Relaxed structures from a DFT study of these cases:
- an O vacancy with added 2 F near the interface of amorphous Al2O3 on amorphous InGaZn4O7
- an O vacancy near the interface of amorphous Al2O3 on amorphous InGaZn4O7

They can include metastable forms and reference structures, such as a clean host or a free molecule. Learned potentials proposed many of the starting structures, and made any amorphous part.

A periodic cell (Al52F2Ga11In11O154Zn44), relaxed in r2SCAN:
274
Lattice="11 0 0 0 11 0 0 0 25.5228" pbc="T T T"
Al 3.609 1.347 0.048
Zn 3.546 4.389 0.054
Zn 0.543 1.328 0.21
O 5.504 3.899 0.179
O 8.542 7.738 0.17
Al 10.672 4.569 0.358
Zn 2.219 6.979 0.404
Zn 5.074 8.631 0.395
Ga 6.632 0.494 0.523
Zn 10.495 7.894 0.455
O 6.988 9.723 0.581
In 7.545 5.806 0.679
O 3.195 8.846 0.794
Zn 8.6 2.308 1.425
O 2.973 5.596 1.441
O 5.997 7.193 1.439
O 3.932 1.877 1.702
O 10.409 1.564 1.829
O 6.856 1.376 2.117
O 7.745 3.986 2.072
O 10.84 4.466 2.149
O 0.868 7.598 2.088
In 7.74 8.448 2.122
In 5.679 3.2 2.28
Zn 4.439 6.519 2.388
Zn 1.342 5.691 2.594
O 8.687 6.599 2.565
Zn 2.348 8.909 2.634
Zn 10.72 10.894 2.781
O 9.541 9.364 2.928
O 1.665 10.691 3.011
Ga 3.037 0.962 3.061
Zn 0.325 2.767 3.175
O 4.841 4.877 3.322
Zn 10.475 7.688 3.526
In 8.945 4.815 3.639
O 3.784 7.922 3.612
O 6.953 9.623 3.62
O 2.153 2.442 3.814
O 4.396 10.994 3.816
Zn 6.299 0.651 3.857
O 5.483 2.53 4.381
Zn 5.264 8.983 4.393
O 1.947 5.472 4.451
Ga 8.642 10.041 4.575
O 10.195 3.364 4.714
In 3.418 3.848 4.701
O 10.276 0.181 4.766
Zn 5.738 5.747 4.808
O 0.909 8.375 4.839
O 9.962 6.301 5.026
Zn 2.592 7.312 5.064
Zn 0.982 10.316 5.232
O 7.681 0.477 5.327
O 7.566 5.025 5.27
O 6.353 7.4 5.48
Zn 4.291 0.522 5.704
In 0.377 4.825 5.757
O 8.916 8.652 5.753
Zn 9.435 1.606 5.889
Ga 8.117 6.88 5.874
O 2.431 0.242 6.146
O 4.665 4.679 6.104
In 6.454 3.26 6.182
O 5.13 9.788 6.164
O 1.857 3.605 6.643
In 10.732 7.924 6.593
O 3.249 7.772 6.812
Zn 6.673 10.855 6.896
O 5.396 1.493 7.016
Zn 1.544 1.673 6.994
O 8.203 2.481 7.138
Zn 5.314 8.165 7.142
O 0.594 6.161 7.439
O 0.731 9.522 7.41
Zn 2.772 9.627 7.409
O 10.718 1.521 7.557
O 8.79 6.92 7.679
Zn 4.734 5.158 7.993
O 6.295 4.076 8.223
Zn 2.374 6.806 8.214
O 5.682 6.826 8.428
O 6.823 9.749 8.449
Zn 9.722 2.885 8.53
Ga 2.034 3.852 8.519
Zn 4.253 1.203 8.558
Zn 0.05 10.881 8.596
O 2.554 2.098 8.798
Zn 7.013 2.364 8.782
Zn 7.365 5.662 8.828
O 3.852 10.321 8.864
Zn 10.326 5.709 8.989
O 3.152 5.168 9.086
In 8.385 8.554 9.053
O 8.842 4.491 9.339
O 0.475 3.992 9.471
O 9.555 10.147 9.677
O 2.398 7.76 9.837
O 5.71 1.403 9.913
O 8.591 2.06 10.054
Zn 5.767 10.32 10.078
Zn 5.611 7.463 10.243
O 1.181 10.97 10.2
O 7.616 7.136 10.337
O 10.51 7.112 10.298
In 2.88 9.647 10.643
Ga 8.61 0.392 10.812
In 2.117 1.72 10.905
Ga 8.424 3.687 11.1
Ga 1.16 7.257 11.068
O 3.676 3.166 11.243
O 4.816 8.964 11.209
Zn 3.618 5.128 11.271
Ga 5.383 2.491 11.363
O 6.605 3.892 11.379
Zn 0.459 4.404 11.434
Zn 10.822 9.938 11.35
O 7.213 10.441 11.398
O 5.098 6.319 11.682
Zn 8.992 6.949 11.717
O 3.441 0.346 11.807
O 9.627 4.912 11.855
O 1.238 8.815 12.049
O 9.873 0.414 12.129
O 1.771 5.778 12.093
O 0.767 2.65 12.228
O 9.412 8.645 12.652
O 8.464 2.569 12.84
Zn 6.348 5.278 12.811
Zn 4.785 7.857 12.885
Zn 7.762 9.591 13.026
O 5.62 1.644 13.126
Ga 10.186 1.956 13.106
F 4.32 4.776 13.294
Al 4.123 0.523 13.38
O 7.97 6.231 13.58
Zn 0.026 8.59 13.674
Zn 9.58 5.218 13.808
O 3.074 7.529 13.874
Al 1.984 6.141 14
Ga 7.195 2.362 14.135
O 6.357 8.354 14.089
Zn 1.519 2.451 14.198
Zn 4.477 3.121 14.192
O 3.21 1.665 14.284
F 2.287 4.394 14.274
O 0.233 6.681 14.253
O 4.238 10.002 14.332
O 10.463 3.692 14.428
O 0.087 1.18 14.472
O 6.401 4.003 14.477
O 7.216 10.682 14.61
O 1.258 9.608 14.844
Al 2.889 8.919 14.934
Al 7.561 7.3 14.952
Al 5.804 9.768 15.245
Al 0.335 10.927 15.596
O 7.857 1.869 15.815
O 9.031 7.753 15.87
Al 8.134 0.155 16.016
O 4.307 5.583 16.013
O 1.865 6 16.014
O 9.692 10.346 15.99
Al 10.752 3.743 16.132
Al 5.944 4.781 16.072
Al 0.212 6.692 16.071
O 4.505 3.182 16.181
O 6.732 6.405 16.198
O 1.494 3.2 16.285
Al 2.949 4.364 16.284
O 5.316 0.144 16.572
O 10.158 5.395 16.64
O 3.196 8.403 16.587
O 6.399 8.913 16.697
Al 9.703 8.896 17.003
O 0.885 0.499 17.084
O 7.42 4.181 17.054
O 0.333 8.177 17.081
Al 4.813 1.742 17.151
O 9.861 2.867 17.303
Al 3.488 6.482 17.392
Al 7.961 2.53 17.55
Al 1.586 1.954 17.591
Al 8.62 5.344 17.609
O 7.727 0.007 17.761
Al 6.415 7.441 17.773
Al 1.929 8.649 17.832
O 3.261 1.504 17.981
O 3.047 4.709 18.011
Al 6.078 10.229 17.99
O 6.148 2.337 18.204
O 5.016 6.527 18.411
O 7.79 6.596 18.554
O 2.418 7.193 18.633
O 9.466 9.409 18.69
O 2.217 10.019 18.861
O 1.083 2.911 18.979
O 8.761 1.897 19.131
O 5.949 8.796 19.07
Al 10.187 3.059 19.154
O 9.188 4.579 19.166
O 5.094 0.128 19.344
Al 8.929 0.129 19.26
Al 3.331 0.316 19.291
Al 2.498 4.165 19.571
Al 5.745 3.085 19.732
O 3.949 3.078 20.138
O 6.443 4.686 20.062
O 1.104 5.296 20.086
Al 5.169 5.918 20.066
Al 9.99 8.497 20.091
Al 8.154 5.627 20.183
O 0.716 8.397 20.169
O 10.67 0.246 20.276
Al 2.002 6.955 20.341
Al 1.173 10.129 20.447
O 9.306 6.996 20.49
O 3.553 5.559 20.646
Al 5.027 8.627 20.576
O 7.752 10.775 20.577
O 2.442 0.4 20.818
Al 6.11 0.325 20.889
O 10.506 3.021 20.985
O 3.298 8.323 20.988
O 5.934 2.057 21.16
O 5.842 7.136 21.184
Al 0.526 4.376 21.445
Al 10.737 1.416 21.695
O 9.526 9.184 21.672
O 5.291 9.963 21.673
Al 4.296 2.605 21.869
O 2.15 3.773 22.037
O 8.346 5.546 22.051
O 1.818 6.637 22.154
Al 9.015 7.29 22.217
Al 8.397 10.466 22.251
O 0.94 10.063 22.385
O 9.224 1.111 22.542
Al 3.267 5.324 22.518
Al 2.345 0.308 22.609
O 3.969 1.127 22.781
O 4.704 4.071 22.824
Al 2.962 8.057 22.764
O 1.066 1.609 22.949
O 6.825 0.307 23.005
O 10.757 4.821 22.986
O 7.611 7.95 23.001
Al 5.961 7.208 23.087
O 4.2 6.813 23.165
O 10.422 7.486 23.301
O 7.534 3.368 23.41
Al 8.932 4.575 23.364
Al 10.604 9.302 23.399
Al 5.059 10.544 23.403
O 3.249 9.832 23.499
Al 7.886 1.649 23.562
Al 0.808 6.35 23.68
Al 1.638 3.257 23.777
O 8.952 9.937 23.921
Al 6.026 4.215 24.014
O 2.263 5.079 24.095
O 5.735 8.851 24.107
O 6.531 5.876 24.213
O 1.929 7.855 24.244
Al 7.681 8.88 24.566
O 3.028 2.734 24.747
Al 2.109 9.563 25.024
O 5.036 0.403 25.097
O 0.393 3.156 25.114
O 9.057 4.714 25.146
O 0.286 9.529 25.11
O 8.007 1.465 25.286
O 0.326 6.138 25.444
O 2.163 0.322 25.486

A periodic cell (Al52F2Ga11In11O154Zn44), relaxed in r2SCAN:
274
Lattice="11 0 0 0 11 0 0 0 25.5228" pbc="T T T"
Al 3.619 1.362 0.05
Zn 3.566 4.409 0.061
Zn 0.545 1.327 0.218
O 5.523 3.917 0.181
O 8.543 7.745 0.174
Al 10.679 4.578 0.368
Zn 2.221 6.992 0.407
Zn 10.496 7.902 0.448
Zn 5.075 8.639 0.398
Ga 6.64 0.505 0.526
O 6.995 9.734 0.59
In 7.542 5.81 0.68
O 3.197 8.853 0.797
Zn 8.6 2.319 1.431
O 2.973 5.607 1.444
O 5.993 7.198 1.442
O 3.931 1.891 1.704
O 10.401 1.561 1.829
O 6.86 1.381 2.123
O 7.734 3.993 2.071
O 0.859 7.604 2.075
In 7.726 8.449 2.13
O 10.834 4.473 2.155
In 5.672 3.202 2.29
Zn 4.439 6.522 2.394
Zn 1.338 5.699 2.589
O 8.685 6.601 2.568
Zn 2.333 8.913 2.636
Zn 10.693 10.892 2.792
O 9.516 9.357 2.947
Ga 3.017 0.96 3.043
O 1.642 10.694 2.986
Zn 0.308 2.771 3.172
O 4.827 4.878 3.332
Zn 10.451 7.668 3.504
In 8.916 4.815 3.646
O 3.762 7.917 3.611
O 6.929 9.599 3.645
Zn 6.288 0.635 3.845
O 2.135 2.44 3.801
O 4.384 10.985 3.78
O 5.464 2.516 4.38
O 1.921 5.471 4.448
Zn 5.227 8.978 4.411
Ga 8.62 10.019 4.601
O 10.161 3.356 4.705
In 3.389 3.848 4.699
O 10.244 0.166 4.772
Zn 5.7 5.754 4.832
O 0.877 8.35 4.811
O 9.924 6.296 5.037
Zn 2.57 7.308 5.061
Zn 0.949 10.286 5.235
O 7.649 0.461 5.338
O 7.529 5.017 5.269
O 6.319 7.399 5.526
Zn 4.263 0.56 5.655
In 0.344 4.822 5.747
O 8.878 8.641 5.805
Zn 9.39 1.605 5.88
Ga 8.081 6.855 5.9
O 2.41 0.244 6.09
O 4.641 4.66 6.11
In 6.424 3.25 6.191
O 5.02 9.789 6.168
O 1.824 3.605 6.611
In 10.712 7.91 6.581
O 3.226 7.758 6.807
Zn 1.502 1.667 6.919
Zn 6.596 10.851 6.876
O 5.354 1.491 6.995
O 8.168 2.476 7.155
Zn 5.304 8.178 7.191
O 0.746 9.512 7.339
O 0.54 6.145 7.443
Zn 2.817 9.645 7.358
O 10.68 1.524 7.509
O 8.719 6.854 7.706
Zn 4.697 5.148 7.998
O 6.26 4.062 8.235
Zn 2.344 6.787 8.19
O 6.684 9.667 8.38
Zn 9.702 2.86 8.538
Ga 2.019 3.818 8.495
O 5.613 6.81 8.482
Zn 10.998 10.857 8.488
Zn 4.242 1.219 8.558
O 2.497 2.042 8.697
Zn 7.004 2.372 8.821
Zn 7.318 5.602 8.886
O 3.802 10.335 8.896
Zn 10.27 5.692 8.975
In 8.23 8.496 9.027
O 3.099 5.154 9.055
O 8.83 4.443 9.397
O 0.46 3.933 9.468
O 9.487 10.07 9.529
O 2.364 7.717 9.827
O 5.709 1.362 9.898
O 8.604 2.003 10.079
Zn 5.682 10.278 10.057
O 1.072 10.925 10.108
O 10.482 7.084 10.298
Zn 5.494 7.369 10.319
O 7.528 7.07 10.352
In 2.791 9.607 10.634
Ga 8.556 0.289 10.703
In 2.048 1.664 10.789
O 3.621 3.089 11.008
Ga 1.147 7.179 11.057
Ga 8.445 3.638 11.17
O 4.736 8.94 11.221
Zn 10.738 9.734 11.151
Zn 3.592 4.999 11.345
O 7.239 10.219 11.261
Ga 5.341 2.462 11.374
O 6.622 3.843 11.374
Zn 0.437 4.372 11.4
Zn 8.923 6.958 11.688
O 4.983 6.263 11.822
O 3.06 0.24 11.931
O 9.648 4.921 11.897
O 9.831 0.206 12.035
O 1.17 8.752 12.009
O 1.747 5.732 12.126
O 0.786 2.625 12.239
O 9.379 8.604 12.664
Zn 6.343 5.223 12.816
O 5.439 1.421 12.903
Ga 10.259 1.711 12.89
O 8.619 2.541 12.856
Zn 4.771 7.897 12.933
Zn 7.745 9.631 13.029
F 4.515 4.219 13.159
Al 3.996 0.474 13.355
O 7.93 6.284 13.559
Zn 0.007 8.668 13.645
Zn 9.709 5.543 13.755
O 3.028 7.565 13.867
Al 1.982 6.171 14.013
Zn 1.664 2.397 14.136
O 6.33 8.371 14.102
F 2.41 4.441 14.242
Zn 5.011 2.732 14.307
O 0.231 6.718 14.291
O 4.227 9.983 14.34
O 0.049 1.343 14.476
O 3.292 1.609 14.464
O 6.63 4.058 14.544
Ga 8.213 3.131 14.574
O 7.259 10.64 14.652
O 9.908 3.924 14.765
O 1.242 9.69 14.787
Al 2.865 8.957 14.932
Al 7.552 7.341 14.954
Al 5.804 9.799 15.248
Al 0.339 0.018 15.56
O 8.007 1.917 15.949
O 9.042 7.805 15.866
Al 8.137 0.195 16.029
O 4.353 5.63 15.953
O 1.892 6.035 15.98
O 9.722 10.415 15.994
Al 5.994 4.818 16.098
Al 0.265 6.768 16.126
O 4.663 3.236 16.187
O 1.5 3.273 16.207
Al 3.04 4.375 16.176
O 6.779 6.435 16.232
Al 10.789 3.888 16.272
O 5.364 0.189 16.579
O 3.184 8.427 16.578
O 6.35 8.918 16.712
O 10.276 5.526 16.865
O 0.948 0.564 17.029
Al 9.723 8.957 16.99
O 7.516 4.219 17.076
O 0.371 8.271 17.069
Al 4.886 1.779 17.177
O 9.945 2.944 17.405
Al 3.499 6.496 17.355
Al 1.634 2.019 17.538
Al 8.028 2.573 17.655
Al 8.674 5.394 17.703
Al 6.425 7.461 17.788
O 7.744 10.986 17.782
O 3.076 4.709 17.931
Al 1.959 8.686 17.85
O 3.305 1.565 17.96
Al 6.085 10.238 17.995
O 6.211 2.378 18.253
O 5.024 6.526 18.395
O 7.785 6.62 18.615
O 2.429 7.198 18.615
O 9.493 9.413 18.699
O 2.24 10.066 18.86
O 1.146 2.937 18.96
O 5.946 8.812 19.088
O 8.818 1.89 19.174
Al 10.241 3.075 19.208
Al 8.942 0.12 19.274
O 5.104 0.164 19.34
Al 3.341 0.38 19.285
O 9.179 4.574 19.252
Al 2.528 4.185 19.509
Al 5.76 3.112 19.774
O 3.96 3.105 20.129
O 6.45 4.712 20.099
O 1.138 5.292 20.078
Al 5.183 5.948 20.063
Al 10.018 8.503 20.1
Al 8.153 5.647 20.24
O 0.747 8.414 20.158
O 10.694 0.248 20.288
Al 2.03 6.96 20.335
Al 1.2 10.148 20.449
O 9.341 7 20.516
O 3.566 5.583 20.631
Al 5.032 8.651 20.591
O 7.757 10.784 20.59
O 2.459 0.432 20.826
Al 6.114 0.348 20.891
O 10.58 3.016 21.006
O 3.303 8.339 20.989
O 5.921 2.073 21.189
O 5.851 7.16 21.191
Al 0.588 4.382 21.458
Al 10.761 1.406 21.716
O 9.545 9.198 21.68
O 5.288 9.993 21.678
Al 4.259 2.635 21.88
O 2.202 3.764 22.063
O 8.351 5.578 22.09
O 1.828 6.638 22.15
Al 9.032 7.316 22.235
Al 8.403 10.472 22.262
O 0.956 10.078 22.388
O 9.236 1.121 22.546
Al 3.288 5.341 22.525
Al 2.36 0.322 22.621
O 3.971 1.15 22.801
O 4.721 4.097 22.824
Al 2.966 8.073 22.766
O 6.837 0.316 23.019
O 1.08 1.616 22.975
O 10.783 4.827 22.985
O 7.618 7.982 23
Al 5.971 7.229 23.094
O 4.208 6.835 23.163
O 10.437 7.502 23.316
O 7.553 3.383 23.409
Al 8.958 4.584 23.373
Al 10.62 9.319 23.407
Al 5.069 10.564 23.411
O 3.26 9.844 23.504
Al 7.896 1.662 23.566
Al 0.823 6.36 23.685
Al 1.654 3.268 23.8
O 8.967 9.949 23.93
Al 6.042 4.231 24.012
O 2.277 5.098 24.102
O 5.742 8.867 24.114
O 6.534 5.897 24.218
O 1.935 7.868 24.242
Al 7.689 8.897 24.576
O 3.047 2.756 24.759
Al 2.119 9.577 25.029
O 5.044 0.414 25.105
O 0.406 3.165 25.128
O 0.297 9.546 25.116
O 9.067 4.723 25.153
O 8.011 1.48 25.289
O 0.333 6.143 25.444
O 2.174 0.337 25.486

A periodic cell (Al52F2Ga11In11O154Zn44), relaxed in r2SCAN:
274
Lattice="11 0 0 0 11 0 0 0 25.5228" pbc="T T T"
Al 3.626 1.365 0.053
Zn 3.571 4.406 0.059
Zn 0.55 1.326 0.214
O 5.521 3.897 0.182
O 8.563 7.76 0.187
Al 10.687 4.582 0.362
Zn 2.246 6.985 0.395
Zn 10.517 7.908 0.444
Zn 5.089 8.65 0.396
Ga 6.653 0.513 0.523
O 7.013 9.743 0.595
In 7.563 5.822 0.677
O 3.21 8.853 0.802
Zn 8.618 2.317 1.441
O 2.986 5.606 1.446
O 6.008 7.204 1.441
O 3.943 1.885 1.712
O 10.415 1.554 1.839
O 6.875 1.374 2.132
O 7.745 3.992 2.07
O 0.866 7.605 2.08
In 7.737 8.455 2.135
O 10.842 4.473 2.15
In 5.687 3.195 2.287
Zn 4.458 6.519 2.388
Zn 1.345 5.701 2.58
O 8.694 6.603 2.576
Zn 2.345 8.904 2.637
Zn 10.703 10.892 2.812
Ga 3.03 0.949 3.046
O 9.523 9.358 2.971
O 1.654 10.682 3.017
Zn 0.32 2.773 3.168
O 4.848 4.874 3.33
Zn 10.46 7.663 3.506
In 8.922 4.814 3.647
O 3.776 7.904 3.615
O 6.935 9.577 3.67
Zn 6.305 0.614 3.846
O 2.144 2.429 3.802
O 4.396 10.973 3.788
O 5.468 2.501 4.386
O 1.926 5.457 4.443
Zn 5.231 8.962 4.437
Ga 8.632 10.004 4.625
O 10.169 3.354 4.701
In 3.401 3.841 4.675
O 10.257 0.157 4.798
Zn 5.709 5.752 4.838
O 0.895 8.348 4.814
O 9.927 6.296 5.046
Zn 2.582 7.291 5.058
Zn 0.981 10.291 5.242
O 7.535 5.008 5.272
O 7.65 0.436 5.363
O 6.326 7.385 5.568
Zn 4.288 0.563 5.655
In 0.348 4.814 5.741
O 8.888 8.63 5.837
Zn 9.406 1.59 5.901
Ga 8.094 6.842 5.921
O 2.438 0.255 6.118
O 4.637 4.648 6.098
In 6.436 3.235 6.185
O 4.994 9.767 6.197
O 1.821 3.593 6.622
In 10.736 7.917 6.58
O 3.247 7.721 6.806
Zn 6.599 10.799 6.893
O 5.384 1.464 7.014
Zn 1.514 1.655 6.957
O 8.187 2.481 7.152
Zn 5.335 8.151 7.238
O 0.776 9.512 7.346
Zn 2.867 9.621 7.344
O 0.541 6.14 7.434
O 10.695 1.513 7.539
O 8.693 6.823 7.735
Zn 4.677 5.122 7.973
O 6.236 4.03 8.226
Zn 2.336 6.776 8.178
O 6.675 9.582 8.382
Ga 1.967 3.827 8.49
O 5.568 6.76 8.539
Zn 0.004 10.834 8.51
Zn 4.247 1.195 8.556
Zn 9.699 2.854 8.556
O 2.537 2.085 8.765
Zn 6.995 2.349 8.808
Zn 7.284 5.582 8.885
O 3.82 10.314 8.914
Zn 10.227 5.691 8.957
O 3.095 5.123 9.082
In 8.247 8.457 9.094
O 0.409 3.971 9.436
O 8.791 4.434 9.408
O 9.459 10.085 9.538
O 2.317 7.712 9.797
O 5.69 1.362 9.916
O 8.57 1.996 10.078
Zn 5.636 10.204 10.052
O 1.079 10.923 10.128
O 10.411 7.122 10.247
O 7.487 7.03 10.4
Zn 5.478 7.272 10.401
In 2.773 9.577 10.639
Ga 8.506 0.286 10.713
In 2.083 1.655 10.82
Ga 1.075 7.206 11.02
Ga 8.423 3.646 11.168
Zn 3.492 5.057 11.159
O 4.697 8.834 11.239
Zn 10.71 9.778 11.177
O 3.632 3.133 11.287
O 7.178 10.215 11.256
Ga 5.365 2.442 11.389
O 6.592 3.868 11.393
Zn 0.402 4.364 11.414
Zn 8.921 6.942 11.713
O 3.18 0.233 11.861
O 9.616 4.936 11.908
O 4.907 6.119 11.94
O 1.74 5.748 12.004
O 1.142 8.767 11.986
O 9.749 0.2 12.074
O 0.697 2.559 12.109
O 9.352 8.622 12.619
O 8.538 2.537 12.83
Zn 6.436 5.3 12.78
Ga 10.195 1.726 12.887
O 5.439 1.495 12.982
Zn 4.677 7.832 12.982
Zn 7.711 9.61 13.023
Al 3.985 0.499 13.357
O 7.931 6.319 13.571
Zn 10.969 8.694 13.647
Zn 9.735 5.553 13.792
O 2.933 7.525 13.852
F 0.854 4.474 13.96
Al 1.927 6.027 13.957
Zn 1.603 2.574 14.081
O 6.252 8.346 14.107
F 3.205 4.578 14.184
Zn 4.828 2.837 14.288
O 0.2 6.836 14.296
O 4.168 10.004 14.339
O 3.203 1.691 14.351
O 6.415 4.107 14.448
O 0.008 1.464 14.481
Ga 8.013 3.109 14.529
O 1.218 9.762 14.738
O 7.231 10.586 14.655
O 9.575 3.978 14.85
Al 2.8 8.939 14.898
Al 7.525 7.379 14.959
Al 5.742 9.79 15.25
Al 0.342 0.103 15.522
O 7.885 1.906 15.926
O 1.903 5.949 15.884
O 8.952 7.943 15.853
Al 8.109 0.189 16.013
O 9.737 10.496 15.995
Al 10.752 3.89 16.144
Al 5.994 4.853 16.118
O 4.43 5.726 16.078
Al 0.339 6.755 16.104
O 1.53 3.328 16.162
O 4.657 3.272 16.203
Al 3.078 4.464 16.168
O 6.867 6.429 16.271
O 5.351 0.214 16.565
O 3.141 8.433 16.551
O 6.214 8.898 16.724
O 10.277 5.551 16.797
O 1.003 0.606 16.982
O 7.492 4.211 17.035
O 0.374 8.269 17.038
Al 9.745 9.007 16.961
Al 4.904 1.807 17.183
O 9.968 2.941 17.337
Al 3.571 6.538 17.442
Al 1.659 2.079 17.483
Al 8.044 2.588 17.618
Al 8.655 5.424 17.619
Al 6.459 7.489 17.827
Al 1.946 8.71 17.833
O 7.733 10.946 17.763
O 3.092 4.762 17.944
O 3.317 1.604 17.953
Al 6.061 10.242 17.983
O 6.229 2.382 18.264
O 5.056 6.597 18.489
O 7.815 6.626 18.622
O 2.431 7.234 18.62
O 9.53 9.43 18.686
O 2.221 10.088 18.848
O 1.164 2.964 18.929
O 8.848 1.884 19.114
Al 10.267 3.086 19.144
O 6.034 8.85 19.132
O 9.185 4.569 19.173
Al 8.944 0.119 19.251
O 5.083 0.164 19.321
Al 3.321 0.405 19.264
Al 2.538 4.2 19.502
Al 5.772 3.123 19.777
O 3.97 3.124 20.128
O 6.475 4.715 20.106
O 1.158 5.31 20.081
Al 5.214 5.953 20.124
Al 10.031 8.505 20.088
Al 8.201 5.638 20.205
O 0.76 8.426 20.168
O 10.698 0.257 20.291
Al 2.043 6.981 20.344
Al 1.199 10.163 20.445
O 9.388 6.987 20.51
Al 5.065 8.658 20.599
O 7.768 10.82 20.584
O 3.585 5.596 20.652
O 2.465 0.443 20.82
Al 6.11 0.353 20.85
O 10.585 3.032 20.964
O 3.33 8.347 20.993
O 5.919 2.069 21.185
O 5.874 7.176 21.23
Al 0.596 4.385 21.445
Al 10.762 1.431 21.696
O 9.533 9.197 21.665
O 5.305 10.013 21.677
Al 4.259 2.642 21.877
O 2.209 3.769 22.063
O 8.371 5.572 22.069
O 1.843 6.652 22.156
Al 9.044 7.316 22.224
Al 8.415 10.495 22.253
O 0.968 10.077 22.388
O 9.246 1.143 22.544
Al 3.296 5.348 22.531
Al 2.364 0.329 22.614
O 3.972 1.161 22.806
O 4.728 4.099 22.829
Al 2.985 8.082 22.769
O 6.856 0.32 23.044
O 1.079 1.623 22.965
O 10.796 4.822 22.98
O 7.643 7.959 23.031
Al 5.985 7.233 23.116
O 4.219 6.839 23.184
O 10.449 7.508 23.31
O 7.561 3.388 23.413
Al 8.966 4.589 23.365
Al 10.633 9.324 23.402
Al 5.086 10.582 23.408
O 3.273 9.853 23.508
Al 7.91 1.669 23.574
Al 0.832 6.367 23.681
Al 1.652 3.272 23.794
O 8.985 9.96 23.921
Al 6.049 4.226 24.018
O 2.283 5.102 24.105
O 5.76 8.878 24.115
O 6.541 5.89 24.234
O 1.947 7.876 24.246
Al 7.712 8.908 24.577
O 3.037 2.755 24.767
Al 2.132 9.581 25.031
O 5.054 0.422 25.109
O 0.403 3.163 25.127
O 9.078 4.736 25.145
O 0.309 9.553 25.115
O 8.029 1.49 25.299
O 0.346 6.147 25.443
O 2.184 0.336 25.506
